Relaxed surfaces of YBi7Au4O18 (P1)

Miller indices refer to the conventional cell with roughly a = 8.7 Å, b = 8.7 Å, c = 5.9 Å, alpha = 90.0°, beta = 90.0°, gamma = 90.0°. A slab's termination, or an adsorbate's site, needn't be the most stable one. Unless it was free, the lattice is the bulk crystal's, which may come from another functional.

A (001) slab (8 Au, 14 Bi, 36 O and 2 Y atoms), relaxed in r2SCAN with the first 26 atoms held:
60
Lattice="8.5983 0 0 0.0882 8.7332 0 0 0 27.1039" pbc="T T F"
O 7.354 0.305 11.29
O 8.507 2.92 11.409
Au 6.657 2.146 11.518
O 4.846 1.283 11.57
O 5.998 4.023 11.57
O 6.608 6.573 11.945
O 1.388 8.423 12.329
O 3.289 4.897 12.543
Au 2.35 6.653 12.454
O 0.534 5.827 12.584
O 4.135 7.527 12.623
Bi 8.075 7.879 13.281
Bi 5.265 5.231 13.379
Bi 3.694 0.856 13.725
Bi 0.977 3.422 13.851
O 8.416 1.444 14.424
O 5.654 0.489 14.521
Au 6.603 2.253 14.539
O 4.789 3.106 14.458
O 7.584 3.996 14.557
O 2.236 2.237 15.315
O 0.552 7.441 15.386
Au 2.365 6.592 15.482
O 1.676 4.732 15.621
O 4.162 5.706 15.589
O 3.083 8.45 15.573
Bi 3.606 0.988 7.917
Bi 0.87 3.371 7.908
O 8.379 1.548 8.373
Au 6.526 2.243 8.432
O 4.638 2.899 8.396
O 5.577 0.484 8.526
O 7.517 3.989 8.506
O 2.195 2.129 9.146
Au 2.317 6.527 9.424
O 2.988 8.413 9.536
O 1.64 4.658 9.558
O 4.171 5.746 9.57
O 0.465 7.237 9.572
Y 0.762 0.57 10.192
Bi 3.78 3.789 10.307
Bi 7.988 5.148 10.703
Bi 5.359 7.978 10.684
Y 0.932 0.747 16.321
Bi 3.659 3.63 16.382
Bi 5.222 8.148 16.739
Bi 8.165 4.947 16.781
O 7.429 0.331 17.41
O 8.568 2.888 17.389
O 4.866 1.381 17.559
Au 6.701 2.172 17.62
O 6.048 4.065 17.63
O 6.684 6.616 18.074
O 1.446 8.394 18.34
O 3.327 4.871 18.595
Au 2.407 6.632 18.559
O 4.267 7.288 18.633
O 0.542 5.952 18.654
Bi 8.126 7.834 19.125
Bi 5.297 5.404 19.216

A (011) slab (12 Au, 21 Bi, 54 O and 3 Y atoms), relaxed in r2SCAN with the first 38 atoms held:
90
Lattice="8.7337 0 0 -0.0695 10.4597 0 0 0 30.1111" pbc="T T F"
O 3.734 7.493 11.933
O 7.332 9.354 12.066
O 1.096 8.113 12.474
O 1.218 3.592 12.643
O 4.581 10.27 12.719
Au 6.52 0.393 13.071
Bi 3.593 1.855 13.2
Bi 7.771 7.169 13.154
O 8.355 1.107 13.301
O 2.094 0.068 13.364
O 3.916 4.393 13.503
O 6.404 5.047 13.594
Y 7.945 3.413 13.66
Au 2.048 5.02 13.779
Bi 3.38 8.613 13.76
O 5.728 1.955 14.052
O 0.184 5.536 14.259
O 5.51 7.616 14.373
O 2.916 6.428 14.915
O 8.118 8.305 14.942
Bi 0.774 0.476 15.296
Bi 4.95 5.573 15.257
O 2.815 1.758 15.354
Au 6.345 9.052 15.498
O 0.211 2.58 15.628
O 4.592 9.826 16.072
Au 1.97 3.304 16.299
O 7.205 0.143 16.462
Bi 0.588 6.731 16.61
Bi 5.215 1.403 16.657
O 3.716 4.032 16.927
O 7.315 5.894 17.06
O 1.079 4.652 17.468
O 1.201 0.132 17.637
O 4.564 6.809 17.713
Bi 7.754 3.708 18.147
Au 6.433 7.392 18.064
Bi 3.506 8.855 18.193
O 4.616 3.34 7.465
Au 6.378 3.98 8.06
Bi 3.052 5.506 8.213
O 1.308 6.834 8.159
Bi 7.601 10.26 8.255
O 6.561 8.447 8.45
O 2.096 3.497 8.548
Bi 3.612 1.96 8.644
O 8.136 4.652 8.653
O 3.794 7.803 8.777
O 5.822 0.513 9.093
Y 7.914 6.763 9.127
Au 1.975 8.516 9.088
O 0.104 8.958 9.574
O 8.254 1.171 10.003
O 2.478 10.074 10.201
Au 6.428 1.926 10.336
Bi 0.613 3.782 10.285
O 2.848 5.257 10.328
Bi 5.141 8.584 10.26
O 4.525 2.591 10.524
O 6.201 6.703 10.598
O 0.25 5.9 10.924
Au 1.998 6.711 11.381
O 7.079 3.438 11.5
Bi 5.293 4.883 11.638
Bi 0.631 10.179 11.601
O 1.957 7.156 18.372
O 8.273 8.031 18.402
O 3.942 0.873 18.48
O 6.39 1.591 18.518
Au 2.104 1.559 18.75
Y 7.863 10.398 18.836
Bi 3.48 5.04 18.86
O 5.728 8.97 19.15
O 0.249 2.089 19.285
O 5.556 4.195 19.338
O 3.026 2.967 19.797
O 8.184 4.703 19.967
Bi 0.653 7.371 20.239
Bi 5.065 1.894 20.28
Au 6.452 5.606 20.433
O 3.197 8.571 20.39
O 0.53 9.469 20.488
O 4.724 6.478 20.8
O 7.147 0.819 20.937
O 7.305 7.239 21.19
Au 2.297 10.174 21.152
Bi 5.31 8.49 21.277
O 4.22 0.281 21.524
Bi 8.578 2.255 21.465
O 1.489 1.22 22.055
